Relaxed structures from a DFT study of these cases:
- a 2-atom Cu cluster on TiN(111), with a full layer of O in the places of the next N, and H on one O in three
- a single Cu adatom on TiN(111), with a full layer of O in the places of the next N, and H on one O in three
- a 3-atom Cu cluster on TiN(111), with a full layer of O in the places of the next N, and H on one O in three
- a 4-atom Cu cluster on TiN(111), with a full layer of O in the places of the next N, and H on one O in three
- a 5-atom Cu cluster on TiN(111), with a full layer of O in the places of the next N, and H on one O in three
- a 6-atom Cu cluster on TiN(111), with a full layer of O in the places of the next N, and H on one O in three

They can include metastable forms and reference structures, such as a clean host or a free molecule. Learned potentials proposed many of the starting structures, and made any amorphous part.

A clean slab (H4N36O24Ti48), relaxed in r2SCAN+rVV10 with the first 48 atoms held:
112
Lattice="10.3475 0 0 -5.1737 8.9612 0 0 0 28.8" pbc="T T F"
O 4.307 1.491 2
O 9.481 1.491 2
O 1.72 2.984 2
O 6.894 2.984 2
O -0.866 4.478 2
O 4.307 4.478 2
O 1.72 5.971 2
O 6.894 5.971 2
O -0.866 7.465 2
O 4.307 7.465 2
O -3.453 8.958 2
O 1.72 8.958 2
Ti 0.858 1.491 2.95
Ti 6.032 1.491 2.95
Ti 3.445 2.984 2.95
Ti 8.619 2.984 2.95
Ti 0.858 4.478 2.95
Ti 6.032 4.478 2.95
Ti -1.729 5.971 2.95
Ti 3.445 5.971 2.95
Ti 0.858 7.465 2.95
Ti 6.032 7.465 2.95
Ti -1.729 8.958 2.95
Ti 3.445 8.958 2.95
N 2.583 1.491 4.17
N 7.757 1.491 4.17
N -0.004 2.984 4.17
N 5.17 2.984 4.17
N 2.583 4.478 4.17
N 7.756 4.478 4.17
N -0.004 5.971 4.17
N 5.17 5.971 4.17
N -2.591 7.465 4.17
N 2.583 7.465 4.17
N -0.004 8.958 4.17
N 5.17 8.958 4.17
Ti 4.307 1.491 5.389
Ti 9.481 1.491 5.389
Ti 1.72 2.984 5.389
Ti 6.894 2.984 5.389
Ti -0.866 4.478 5.389
Ti 4.307 4.478 5.389
Ti 1.72 5.971 5.389
Ti 6.894 5.971 5.389
Ti -0.866 7.465 5.389
Ti 4.307 7.465 5.389
Ti -3.453 8.958 5.389
Ti 1.72 8.958 5.389
N 0.857 1.494 6.613
N 6.03 1.494 6.613
N 3.448 2.984 6.613
N 8.622 2.984 6.613
N 0.857 4.475 6.613
N 6.03 4.475 6.613
N -1.73 5.974 6.613
N 3.443 5.974 6.613
N 0.861 7.465 6.613
N 6.035 7.465 6.613
N -1.73 8.955 6.613
N 3.443 8.955 6.613
Ti 2.583 1.491 7.836
Ti 7.757 1.491 7.836
Ti 2.583 4.478 7.836
Ti 7.756 4.478 7.836
Ti -0.004 5.971 7.836
Ti 5.17 5.971 7.836
Ti -0.004 8.958 7.836
Ti 5.17 8.958 7.836
Ti -0.004 2.984 7.851
Ti 5.17 2.984 7.851
Ti -2.591 7.465 7.851
Ti 2.583 7.465 7.851
N -0.861 1.501 9.068
N 4.313 1.501 9.068
N 1.709 2.984 9.068
N 6.882 2.984 9.068
N -0.861 4.468 9.068
N 4.313 4.468 9.068
N -3.447 5.981 9.068
N 1.726 5.981 9.068
N -0.878 7.465 9.068
N 4.296 7.465 9.068
N -3.447 8.948 9.068
N 1.726 8.948 9.068
Ti 3.486 0.068 10.25
Ti 8.659 0.068 10.25
Ti 0.899 1.42 10.25
Ti 6.073 1.42 10.25
Ti 3.364 2.984 10.25
Ti 8.537 2.984 10.25
Ti 0.899 4.548 10.25
Ti 6.073 4.548 10.25
Ti -1.688 5.901 10.25
Ti 3.486 5.901 10.25
Ti 0.777 7.465 10.25
Ti 5.951 7.465 10.25
O 2.583 1.491 11.27
O 7.757 1.491 11.27
O 2.583 4.478 11.27
O 7.756 4.478 11.27
O -0.004 5.971 11.27
O 5.17 5.971 11.27
O -0.004 8.958 11.27
O 5.17 8.958 11.27
O -0.004 2.984 11.382
O 5.17 2.984 11.382
O -2.591 7.465 11.382
O 2.583 7.465 11.382
H -0.004 2.984 12.345
H 5.17 2.984 12.345
H -2.591 7.465 12.345
H 2.583 7.465 12.345

A slab (CuH4N36O24Ti48), relaxed in r2SCAN+rVV10 with the first 48 atoms held:
113
Lattice="10.3475 0 0 -5.1737 8.9612 0 0 0 28.8" pbc="T T F"
O 4.307 1.491 2
O 9.481 1.491 2
O 1.72 2.984 2
O 6.894 2.984 2
O -0.866 4.478 2
O 4.307 4.478 2
O 1.72 5.971 2
O 6.894 5.971 2
O -0.866 7.465 2
O 4.307 7.465 2
O -3.454 8.958 2
O 1.72 8.958 2
Ti 0.858 1.491 2.95
Ti 6.032 1.491 2.95
Ti 3.445 2.984 2.95
Ti 8.618 2.984 2.95
Ti 0.858 4.478 2.95
Ti 6.032 4.478 2.95
Ti -1.729 5.971 2.95
Ti 3.445 5.971 2.95
Ti 0.858 7.465 2.95
Ti 6.031 7.465 2.95
Ti -1.729 8.958 2.95
Ti 3.445 8.958 2.95
N 2.583 1.491 4.17
N 7.756 1.491 4.17
N -0.004 2.984 4.17
N 5.17 2.984 4.17
N 2.583 4.478 4.17
N 7.756 4.478 4.17
N -0.004 5.971 4.17
N 5.17 5.971 4.17
N -2.591 7.465 4.17
N 2.583 7.465 4.17
N -0.004 8.958 4.17
N 5.17 8.958 4.17
Ti 4.307 1.491 5.389
Ti 9.481 1.491 5.389
Ti 1.72 2.984 5.389
Ti 6.894 2.984 5.389
Ti -0.866 4.478 5.389
Ti 4.307 4.478 5.389
Ti 1.72 5.971 5.389
Ti 6.894 5.971 5.389
Ti -0.866 7.465 5.389
Ti 4.307 7.465 5.389
Ti -3.454 8.958 5.389
Ti 1.72 8.958 5.389
N 0.858 1.493 6.616
N 6.03 1.493 6.615
N 3.447 2.984 6.615
N 8.624 2.98 6.615
N 0.856 4.476 6.617
N 6.029 4.473 6.613
N -1.73 5.973 6.612
N 3.439 5.973 6.615
N 0.86 7.466 6.616
N 6.034 7.464 6.612
N -1.729 8.958 6.616
N 3.445 8.955 6.617
Ti 5.171 0 7.842
Ti 2.585 1.494 7.842
Ti 7.749 1.486 7.843
Ti 2.583 4.469 7.843
Ti 7.76 4.474 7.833
Ti -0.007 5.974 7.842
Ti 5.165 5.972 7.833
Ti 5.173 8.957 7.842
Ti 0.001 2.982 7.863
Ti 5.167 2.981 7.86
Ti -2.589 7.468 7.853
Ti 2.578 7.468 7.863
N -0.856 1.5 9.076
N 4.314 1.503 9.078
N 1.707 2.986 9.078
N 6.886 2.984 9.065
N -0.86 4.466 9.071
N 4.311 4.471 9.065
N -3.448 5.981 9.062
N 1.723 5.985 9.076
N -0.871 7.454 9.06
N 4.294 7.465 9.07
N -3.461 8.948 9.06
N 1.728 8.948 9.078
Ti 3.461 0.025 10.164
Ti 6.094 1.429 10.243
Ti 3.361 3.007 10.243
Ti 6.072 4.547 10.23
Ti -1.688 5.895 10.247
Ti 5.945 7.462 10.247
Ti 8.668 0.068 10.257
Ti 0.898 1.424 10.259
Ti 8.536 2.989 10.254
Ti 0.895 4.556 10.257
Ti 3.49 5.902 10.254
Ti 0.781 7.466 10.259
O 7.764 1.494 11.283
O 2.582 4.486 11.283
O 7.751 4.479 11.275
O -0.012 5.974 11.284
O 5.173 5.967 11.275
O 5.175 8.953 11.284
O 2.572 1.513 11.38
O -0.009 2.986 11.386
O 5.178 2.999 11.407
O -2.6 7.45 11.377
O 2.587 7.461 11.386
O 0.02 8.96 11.38
H -0.015 2.986 12.348
H -2.636 7.388 12.338
H 2.589 7.456 12.348
H 5.277 3.173 12.351
Cu 3.944 0.861 12.547

A clean slab (H4N36O24Ti48), relaxed in RPBE with the first 48 atoms held:
112
Lattice="10.3475 0 0 -5.1737 8.9612 0 0 0 28.8" pbc="T T F"
O 4.307 1.491 2
O 9.481 1.491 2
O 1.72 2.984 2
O 6.894 2.984 2
O -0.866 4.478 2
O 4.307 4.478 2
O 1.72 5.971 2
O 6.894 5.971 2
O -0.866 7.465 2
O 4.307 7.465 2
O -3.453 8.958 2
O 1.721 8.958 2
Ti 0.858 1.491 2.95
Ti 6.032 1.491 2.95
Ti 3.445 2.984 2.95
Ti 8.619 2.984 2.95
Ti 0.858 4.478 2.95
Ti 6.032 4.478 2.95
Ti -1.729 5.971 2.95
Ti 3.445 5.971 2.95
Ti 0.858 7.465 2.95
Ti 6.032 7.465 2.95
Ti -1.729 8.958 2.95
Ti 3.445 8.958 2.95
N 2.583 1.491 4.17
N 7.757 1.491 4.17
N -0.004 2.984 4.17
N 5.17 2.984 4.17
N 2.583 4.478 4.17
N 7.756 4.478 4.17
N -0.004 5.971 4.17
N 5.17 5.971 4.17
N -2.591 7.465 4.17
N 2.583 7.465 4.17
N -0.004 8.958 4.17
N 5.17 8.958 4.17
Ti 4.307 1.491 5.389
Ti 9.481 1.491 5.389
Ti 1.72 2.984 5.389
Ti 6.894 2.984 5.389
Ti -0.866 4.478 5.389
Ti 4.307 4.478 5.389
Ti 1.72 5.971 5.389
Ti 6.894 5.971 5.389
Ti -0.866 7.465 5.389
Ti 4.307 7.465 5.389
Ti -3.453 8.958 5.389
Ti 1.721 8.958 5.389
N 0.857 1.493 6.646
N 6.03 1.493 6.646
N 3.448 2.984 6.646
N 8.622 2.984 6.646
N 0.857 4.475 6.646
N 6.03 4.475 6.646
N -1.73 5.974 6.646
N 3.443 5.974 6.646
N 0.861 7.465 6.646
N 6.035 7.465 6.646
N -1.73 8.956 6.646
N 3.443 8.956 6.646
Ti 2.583 1.491 7.891
Ti 7.757 1.491 7.891
Ti -0.004 2.984 7.901
Ti 5.17 2.984 7.901
Ti 2.583 4.478 7.891
Ti 7.756 4.478 7.891
Ti -0.004 5.971 7.891
Ti 5.17 5.971 7.891
Ti -2.591 7.465 7.901
Ti 2.583 7.465 7.901
Ti -0.004 8.958 7.891
Ti 5.17 8.958 7.891
N -0.861 1.501 9.142
N 4.313 1.501 9.142
N 1.709 2.984 9.142
N 6.883 2.984 9.142
N -0.861 4.468 9.142
N 4.313 4.468 9.142
N -3.447 5.981 9.142
N 1.726 5.981 9.142
N -0.878 7.465 9.142
N 4.296 7.465 9.142
N -3.447 8.948 9.142
N 1.726 8.948 9.142
Ti 3.485 0.066 10.343
Ti 8.659 0.066 10.343
Ti 0.898 1.421 10.343
Ti 6.072 1.421 10.343
Ti 3.365 2.984 10.343
Ti 8.539 2.984 10.343
Ti 0.898 4.547 10.343
Ti 6.072 4.547 10.343
Ti -1.689 5.902 10.343
Ti 3.485 5.902 10.343
Ti 0.778 7.465 10.343
Ti 5.952 7.465 10.343
O 2.583 1.491 11.394
O 7.757 1.491 11.394
O 2.583 4.478 11.394
O 7.756 4.478 11.394
O -0.004 5.971 11.394
O 5.17 5.971 11.394
O -0.004 8.958 11.394
O 5.17 8.958 11.394
O -0.004 2.984 11.517
O 5.17 2.984 11.517
O -2.591 7.465 11.517
O 2.583 7.465 11.517
H -0.004 2.984 12.486
H 5.17 2.984 12.486
H -2.591 7.465 12.486
H 2.583 7.465 12.486

A slab (CuH4N36O24Ti48), relaxed in RPBE with the first 48 atoms held:
113
Lattice="10.3475 0 0 -5.1737 8.9612 0 0 0 28.8" pbc="T T F"
O 4.307 1.491 2
O 9.481 1.491 2
O 1.72 2.984 2
O 6.894 2.984 2
O -0.866 4.478 2
O 4.307 4.478 2
O 1.72 5.971 2
O 6.894 5.971 2
O -0.866 7.465 2
O 4.307 7.465 2
O -3.454 8.958 2
O 1.72 8.958 2
Ti 0.858 1.491 2.95
Ti 6.032 1.491 2.95
Ti 3.445 2.984 2.95
Ti 8.619 2.984 2.95
Ti 0.858 4.478 2.95
Ti 6.032 4.478 2.95
Ti -1.729 5.971 2.95
Ti 3.445 5.971 2.95
Ti 0.858 7.465 2.95
Ti 6.031 7.465 2.95
Ti -1.729 8.958 2.95
Ti 3.445 8.958 2.95
N 2.583 1.491 4.17
N 7.756 1.491 4.17
N -0.004 2.984 4.17
N 5.17 2.984 4.17
N 2.583 4.478 4.17
N 7.756 4.478 4.17
N -0.004 5.971 4.17
N 5.17 5.971 4.17
N -2.591 7.465 4.17
N 2.583 7.465 4.17
N -0.004 8.958 4.17
N 5.17 8.958 4.17
Ti 4.307 1.491 5.389
Ti 9.481 1.491 5.389
Ti 1.72 2.984 5.389
Ti 6.894 2.984 5.389
Ti -0.866 4.478 5.389
Ti 4.307 4.478 5.389
Ti 1.72 5.971 5.389
Ti 6.894 5.971 5.389
Ti -0.866 7.465 5.389
Ti 4.307 7.465 5.389
Ti -3.454 8.958 5.389
Ti 1.72 8.958 5.389
N 0.858 1.494 6.648
N 6.031 1.493 6.647
N 3.447 2.985 6.647
N 8.623 2.981 6.648
N 0.856 4.476 6.648
N 6.03 4.475 6.646
N -1.73 5.974 6.645
N 3.44 5.973 6.648
N 0.861 7.466 6.648
N 6.034 7.465 6.644
N -1.729 8.958 6.647
N 3.445 8.956 6.648
Ti 5.172 0 7.893
Ti 2.584 1.494 7.893
Ti 7.748 1.487 7.898
Ti 0.001 2.982 7.913
Ti 5.168 2.982 7.908
Ti 2.583 4.469 7.898
Ti 7.761 4.477 7.888
Ti -0.006 5.974 7.897
Ti 5.167 5.975 7.888
Ti -2.589 7.469 7.903
Ti 2.578 7.468 7.913
Ti 5.173 8.958 7.897
N -0.855 1.5 9.15
N 4.314 1.503 9.144
N 6.886 2.984 9.139
N -0.859 4.466 9.144
N 4.311 4.471 9.139
N -3.448 5.98 9.136
N 1.723 5.986 9.15
N -0.873 7.457 9.134
N 4.293 7.465 9.144
N -3.457 8.949 9.134
N 1.708 2.986 9.151
N 1.728 8.948 9.151
Ti 3.468 0.037 10.27
Ti 6.084 1.428 10.34
Ti 3.365 2.998 10.34
Ti 8.538 2.987 10.346
Ti 6.072 4.546 10.328
Ti 0.895 4.555 10.35
Ti -1.69 5.897 10.339
Ti 3.488 5.903 10.346
Ti 5.949 7.461 10.339
Ti 8.668 0.068 10.35
Ti 0.902 1.425 10.352
Ti 0.779 7.47 10.352
O 7.761 1.494 11.402
O 2.583 4.483 11.402
O 7.754 4.479 11.396
O -0.01 5.974 11.405
O 5.172 5.97 11.396
O 5.175 8.955 11.405
O 5.159 0.016 11.493
O 2.604 1.491 11.493
O -0.005 2.984 11.521
O 5.18 3.003 11.527
O -2.602 7.445 11.511
O 2.583 7.464 11.521
H -0.017 2.987 12.49
H 5.243 3.112 12.49
H -2.639 7.381 12.478
H 2.592 7.455 12.49
Cu 3.904 0.793 12.865

A clean slab (H4N36O24Ti48), relaxed in PBEsol with the first 48 atoms held:
112
Lattice="10.3475 0 0 -5.1737 8.9612 0 0 0 28.8" pbc="T T F"
O 4.307 1.491 2
O 9.481 1.491 2
O 1.72 2.984 2
O 6.894 2.984 2
O -0.866 4.478 2
O 4.307 4.478 2
O 1.72 5.971 2
O 6.894 5.971 2
O -0.866 7.465 2
O 4.307 7.465 2
O -3.453 8.958 2
O 1.721 8.958 2
Ti 0.858 1.491 2.95
Ti 6.032 1.491 2.95
Ti 3.445 2.984 2.95
Ti 8.619 2.984 2.95
Ti 0.858 4.478 2.95
Ti 6.032 4.478 2.95
Ti -1.729 5.971 2.95
Ti 3.445 5.971 2.95
Ti 0.858 7.465 2.95
Ti 6.032 7.465 2.95
Ti -1.729 8.958 2.95
Ti 3.445 8.958 2.95
N 2.583 1.491 4.17
N 7.757 1.491 4.17
N -0.004 2.984 4.17
N 5.17 2.984 4.17
N 2.583 4.478 4.17
N 7.756 4.478 4.17
N -0.004 5.971 4.17
N 5.17 5.971 4.17
N -2.591 7.465 4.17
N 2.583 7.465 4.17
N -0.004 8.958 4.17
N 5.17 8.958 4.17
Ti 4.307 1.491 5.389
Ti 9.481 1.491 5.389
Ti 1.72 2.984 5.389
Ti 6.894 2.984 5.389
Ti -0.866 4.478 5.389
Ti 4.307 4.478 5.389
Ti 1.72 5.971 5.389
Ti 6.894 5.971 5.389
Ti -0.866 7.465 5.389
Ti 4.307 7.465 5.389
Ti -3.453 8.958 5.389
Ti 1.721 8.958 5.389
N 0.857 1.494 6.6
N 6.03 1.494 6.6
N 3.449 2.984 6.6
N 8.622 2.984 6.6
N 0.856 4.475 6.6
N 6.03 4.475 6.6
N -1.73 5.974 6.6
N 3.443 5.974 6.6
N 0.862 7.465 6.6
N 6.035 7.465 6.6
N -1.73 8.955 6.6
N 3.443 8.955 6.6
Ti 2.583 1.491 7.812
Ti 7.757 1.491 7.812
Ti -0.004 2.984 7.833
Ti 5.17 2.984 7.833
Ti 2.583 4.478 7.812
Ti 7.756 4.478 7.812
Ti -0.004 5.971 7.812
Ti 5.17 5.971 7.812
Ti -2.591 7.465 7.833
Ti 2.583 7.465 7.833
Ti -0.004 8.958 7.812
Ti 5.17 8.958 7.812
N -0.861 1.501 9.034
N 4.313 1.501 9.034
N 1.709 2.984 9.034
N 6.883 2.984 9.034
N -0.861 4.468 9.034
N 4.313 4.468 9.034
N -3.447 5.981 9.034
N 1.726 5.981 9.034
N -0.878 7.465 9.034
N 4.296 7.465 9.034
N -3.447 8.948 9.034
N 1.726 8.948 9.034
Ti 3.487 0.07 10.206
Ti 8.661 0.07 10.206
Ti 0.9 1.418 10.206
Ti 6.074 1.418 10.206
Ti 3.361 2.984 10.206
Ti 8.535 2.984 10.206
Ti 0.9 4.55 10.206
Ti 6.074 4.55 10.206
Ti -1.687 5.899 10.206
Ti 3.487 5.899 10.206
Ti 0.775 7.465 10.206
Ti 5.948 7.465 10.206
O 2.583 1.491 11.229
O 7.757 1.491 11.229
O 2.583 4.478 11.229
O 7.756 4.478 11.229
O -0.004 5.971 11.229
O 5.17 5.971 11.229
O -0.004 8.958 11.229
O 5.17 8.958 11.229
O -0.004 2.984 11.333
O 5.17 2.984 11.333
O -2.591 7.465 11.333
O 2.583 7.465 11.333
H -0.004 2.984 12.304
H 5.17 2.984 12.304
H -2.591 7.465 12.304
H 2.583 7.465 12.304

A slab (CuH4N36O24Ti48), relaxed in PBEsol with the first 48 atoms held:
113
Lattice="10.3475 0 0 -5.1737 8.9612 0 0 0 28.8" pbc="T T F"
O 4.307 1.491 2
O 9.481 1.491 2
O 1.72 2.984 2
O 6.894 2.984 2
O -0.866 4.478 2
O 4.307 4.478 2
O 1.72 5.971 2
O 6.894 5.971 2
O -0.866 7.465 2
O 4.307 7.465 2
O -3.454 8.958 2
O 1.72 8.958 2
Ti 0.858 1.491 2.95
Ti 6.032 1.491 2.95
Ti 3.445 2.984 2.95
Ti 8.619 2.984 2.95
Ti 0.858 4.478 2.95
Ti 6.032 4.478 2.95
Ti -1.729 5.971 2.95
Ti 3.445 5.971 2.95
Ti 0.858 7.465 2.95
Ti 6.031 7.465 2.95
Ti -1.729 8.958 2.95
Ti 3.445 8.958 2.95
N 2.583 1.491 4.17
N 7.756 1.491 4.17
N -0.004 2.984 4.17
N 5.17 2.984 4.17
N 2.583 4.478 4.17
N 7.756 4.478 4.17
N -0.004 5.971 4.17
N 5.17 5.971 4.17
N -2.591 7.465 4.17
N 2.583 7.465 4.17
N -0.004 8.958 4.17
N 5.17 8.958 4.17
Ti 4.307 1.491 5.389
Ti 9.481 1.491 5.389
Ti 1.72 2.984 5.389
Ti 6.894 2.984 5.389
Ti -0.866 4.478 5.389
Ti 4.307 4.478 5.389
Ti 1.72 5.971 5.389
Ti 6.894 5.971 5.389
Ti -0.866 7.465 5.389
Ti 4.307 7.465 5.389
Ti -3.454 8.958 5.389
Ti 1.72 8.958 5.389
N 0.858 1.494 6.603
N 6.031 1.493 6.603
N 3.448 2.985 6.603
N 8.624 2.981 6.602
N 0.856 4.477 6.603
N 6.029 4.473 6.6
N -1.73 5.974 6.599
N 3.439 5.974 6.602
N 0.861 7.467 6.603
N 6.035 7.465 6.599
N -1.729 8.958 6.603
N 3.445 8.956 6.603
Ti 5.172 0.001 7.82
Ti 2.585 1.495 7.819
Ti 7.751 1.487 7.819
Ti 0.001 2.983 7.844
Ti 5.167 2.98 7.843
Ti 2.582 4.471 7.819
Ti 7.76 4.476 7.81
Ti -0.007 5.975 7.817
Ti 5.166 5.973 7.81
Ti -2.59 7.466 7.834
Ti 2.579 7.469 7.844
Ti 5.174 8.958 7.817
N -0.855 1.5 9.041
N 4.314 1.503 9.045
N 1.707 2.986 9.043
N 6.886 2.985 9.031
N -0.859 4.466 9.036
N 4.312 4.471 9.031
N -3.447 5.982 9.028
N 1.723 5.986 9.041
N -0.871 7.455 9.027
N 4.294 7.465 9.036
N -3.459 8.949 9.027
N 1.729 8.948 9.043
Ti 3.461 0.025 10.121
Ti 8.668 0.069 10.212
Ti 0.894 1.423 10.215
Ti 6.095 1.428 10.198
Ti 3.359 3.008 10.199
Ti 8.534 2.989 10.209
Ti 0.896 4.556 10.212
Ti 6.075 4.553 10.188
Ti -1.687 5.893 10.203
Ti 3.492 5.9 10.209
Ti 0.781 7.462 10.215
Ti 5.943 7.462 10.203
O 7.765 1.495 11.239
O 2.582 4.487 11.239
O 7.753 4.479 11.232
O -0.01 5.972 11.241
O 5.173 5.969 11.232
O 5.173 8.954 11.241
O 2.56 1.521 11.344
O -0.011 2.987 11.336
O -2.6 7.45 11.326
O 2.588 7.46 11.336
O 0.034 8.954 11.344
O 5.181 3.003 11.354
H -0.016 2.984 12.307
H 5.267 3.153 12.312
H -2.622 7.413 12.297
H 2.588 7.455 12.307
Cu 3.951 0.873 12.453

A slab (Cu2H4N36O24Ti48), relaxed in r2SCAN+rVV10 with the first 48 atoms held:
114
Lattice="10.3475 0 0 -5.1737 8.9612 0 0 0 28.8" pbc="T T F"
O 4.307 1.491 2
O 9.481 1.491 2
O 1.72 2.984 2
O 6.894 2.984 2
O -0.866 4.478 2
O 4.307 4.478 2
O 1.72 5.971 2
O 6.894 5.971 2
O -0.866 7.465 2
O 4.307 7.465 2
O -3.454 8.958 2
O 1.72 8.958 2
Ti 0.858 1.491 2.95
Ti 6.032 1.491 2.95
Ti 3.445 2.984 2.95
Ti 8.618 2.984 2.95
Ti 0.858 4.478 2.95
Ti 6.032 4.478 2.95
Ti -1.729 5.971 2.95
Ti 3.445 5.971 2.95
Ti 0.858 7.465 2.95
Ti 6.031 7.465 2.95
Ti -1.729 8.958 2.95
Ti 3.445 8.958 2.95
N 2.583 1.491 4.17
N 7.756 1.491 4.17
N -0.004 2.984 4.17
N 5.17 2.984 4.17
N 2.583 4.478 4.17
N 7.756 4.478 4.17
N -0.004 5.971 4.17
N 5.17 5.971 4.17
N -2.591 7.465 4.17
N 2.583 7.465 4.17
N -0.004 8.958 4.17
N 5.17 8.958 4.17
Ti 4.307 1.491 5.389
Ti 9.481 1.491 5.389
Ti 1.72 2.984 5.389
Ti 6.894 2.984 5.389
Ti -0.866 4.478 5.389
Ti 4.307 4.478 5.389
Ti 1.72 5.971 5.389
Ti 6.894 5.971 5.389
Ti -0.866 7.465 5.389
Ti 4.307 7.465 5.389
Ti -3.454 8.958 5.389
Ti 1.72 8.958 5.389
N 0.856 1.493 6.615
N 6.031 1.494 6.614
N 3.448 2.983 6.613
N 8.623 2.984 6.614
N 0.856 4.474 6.614
N 6.03 4.475 6.613
N -1.731 5.974 6.614
N 3.442 5.973 6.614
N 0.86 7.464 6.613
N 6.035 7.465 6.612
N -1.731 8.955 6.612
N 3.444 8.955 6.613
Ti 2.582 1.487 7.837
Ti 7.757 1.489 7.837
Ti 5.168 2.985 7.849
Ti 2.582 4.476 7.837
Ti 7.759 4.474 7.837
Ti -0.003 5.966 7.837
Ti 5.169 5.972 7.833
Ti 2.58 7.465 7.849
Ti -0.006 8.959 7.834
Ti 5.171 8.957 7.837
Ti -0.004 2.982 7.856
Ti -2.595 7.47 7.86
N 4.317 1.502 9.064
N 9.48 1.5 9.065
N 1.712 2.989 9.065
N 6.885 2.985 9.07
N -0.861 4.467 9.074
N 4.314 4.468 9.066
N -3.446 5.98 9.066
N 1.723 5.979 9.071
N -0.879 7.462 9.066
N 4.292 7.461 9.064
N -3.448 8.948 9.068
N 1.724 8.947 9.066
Ti 3.488 0.056 10.238
Ti 8.643 0.059 10.238
Ti 0.887 1.44 10.211
Ti 3.378 2.993 10.239
Ti 5.958 7.456 10.239
Ti 6.075 1.424 10.252
Ti 8.541 2.986 10.264
Ti 0.894 4.546 10.264
Ti 6.069 4.552 10.25
Ti -1.689 5.902 10.258
Ti 3.481 5.9 10.252
Ti 0.774 7.469 10.251
O 5.168 0.001 11.27
O 2.611 1.502 11.324
O 7.757 1.488 11.272
O 2.583 4.475 11.272
O 7.752 4.478 11.268
O -0.004 5.974 11.269
O 5.166 5.973 11.27
O 5.144 8.938 11.324
O -0.001 2.978 11.383
O 5.175 2.988 11.385
O -2.597 7.473 11.377
O 2.575 7.461 11.384
H 0.067 2.864 12.347
H 5.196 3.008 12.348
H -2.632 7.537 12.344
H 2.555 7.457 12.348
Cu 0.295 0.228 13.204
Cu 2.236 1.351 13.206

A slab (Cu2H4N36O24Ti48), relaxed in r2SCAN+rVV10 with the first 48 atoms held:
114
Lattice="10.3475 0 0 -5.1737 8.9612 0 0 0 28.8" pbc="T T F"
O 4.307 1.491 2
O 9.481 1.491 2
O 1.72 2.984 2
O 6.894 2.984 2
O -0.866 4.478 2
O 4.307 4.478 2
O 1.72 5.971 2
O 6.894 5.971 2
O -0.866 7.465 2
O 4.307 7.465 2
O -3.454 8.958 2
O 1.72 8.958 2
Ti 0.858 1.491 2.95
Ti 6.032 1.491 2.95
Ti 3.445 2.984 2.95
Ti 8.618 2.984 2.95
Ti 0.858 4.478 2.95
Ti 6.032 4.478 2.95
Ti -1.729 5.971 2.95
Ti 3.445 5.971 2.95
Ti 0.858 7.465 2.95
Ti 6.031 7.465 2.95
Ti -1.729 8.958 2.95
Ti 3.445 8.958 2.95
N 2.583 1.491 4.17
N 7.756 1.491 4.17
N -0.004 2.984 4.17
N 5.17 2.984 4.17
N 2.583 4.478 4.17
N 7.756 4.478 4.17
N -0.004 5.971 4.17
N 5.17 5.971 4.17
N -2.591 7.465 4.17
N 2.583 7.465 4.17
N -0.004 8.958 4.17
N 5.17 8.958 4.17
Ti 4.307 1.491 5.389
Ti 9.481 1.491 5.389
Ti 1.72 2.984 5.389
Ti 6.894 2.984 5.389
Ti -0.866 4.478 5.389
Ti 4.307 4.478 5.389
Ti 1.72 5.971 5.389
Ti 6.894 5.971 5.389
Ti -0.866 7.465 5.389
Ti 4.307 7.465 5.389
Ti -3.454 8.958 5.389
Ti 1.72 8.958 5.389
N 0.857 1.492 6.613
N 6.029 1.494 6.614
N 3.449 2.984 6.614
N 8.621 2.986 6.614
N 0.857 4.475 6.613
N 6.03 4.475 6.616
N -1.731 5.973 6.612
N 3.444 5.974 6.613
N 0.859 7.465 6.613
N 6.034 7.464 6.612
N -1.731 8.954 6.613
N 3.443 8.956 6.613
Ti 5.168 0.001 7.836
Ti 2.587 1.491 7.836
Ti 7.757 1.49 7.836
Ti -0.004 2.982 7.848
Ti 2.583 4.478 7.836
Ti 7.754 4.48 7.838
Ti -0.006 5.969 7.835
Ti 5.172 5.971 7.838
Ti 2.58 7.464 7.848
Ti 5.168 8.956 7.835
Ti 5.169 2.984 7.856
Ti -2.595 7.457 7.859
N -0.859 1.5 9.065
N 4.312 1.499 9.077
N 1.712 2.982 9.07
N 6.886 2.977 9.064
N -0.856 4.465 9.063
N 4.306 4.467 9.064
N -3.448 5.981 9.066
N 1.725 5.982 9.065
N -0.879 7.467 9.065
N 4.291 7.467 9.063
N -3.445 8.949 9.065
N 1.723 8.95 9.07
Ti 0.896 1.415 10.249
Ti 8.552 2.976 10.239
Ti 6.061 4.528 10.208
Ti -1.685 5.913 10.235
Ti 3.471 5.91 10.239
Ti 0.774 7.46 10.249
Ti 5.959 7.474 10.236
Ti 3.483 0.063 10.264
Ti 8.655 0.068 10.251
Ti 6.067 1.423 10.265
Ti 3.369 2.981 10.265
Ti 0.901 4.545 10.251
O 2.578 1.49 11.269
O 7.758 1.494 11.272
O -2.562 4.465 11.322
O 2.584 4.48 11.272
O -0.004 5.966 11.269
O 5.144 5.99 11.322
O -0.003 8.954 11.27
O 5.165 8.956 11.269
O 0.003 2.979 11.383
O 5.174 2.992 11.384
O -2.598 7.453 11.38
O 2.575 7.469 11.383
H 0.029 2.962 12.346
H 5.246 3.118 12.347
H -2.653 7.357 12.345
H 2.547 7.483 12.346
Cu 7.415 4.633 13.204
Cu 5.473 5.754 13.204
